Relaxed crystal structures

In4Se3S (R3m), relaxed in r2SCAN+rVV10:
{"group": "R3m", "cell": {"a": 3.981, "c": 50.052}, "sites": [["In", "3a", 0, 0, 0], ["In", "3a", 0, 0, 0.0557], ["In", "3a", 0, 0, 0.4974], ["In", "3a", 0, 0, 0.553], ["Se", "3a", 0, 0, 0.3076], ["Se", "3a", 0, 0, 0.805], ["Se", "3a", 0, 0, 0.9121], ["S", "3a", 0, 0, 0.4112]]}
